Relaxed crystal structures

CuCd2GaTe4 (I-4), relaxed in r2SCANh:
{"group": "I-4", "cell": {"a": 6.306, "c": 12.438}, "sites": [["Cu", "2a", 0, 0, 0], ["Cd", "2b", 0, 0, 0.5], ["Ga", "2c", 0, 0.5, 0.25], ["Cd", "2d", 0, 0.5, 0.75], ["Te", "8g", 0.2199, 0.2478, 0.1226]]}
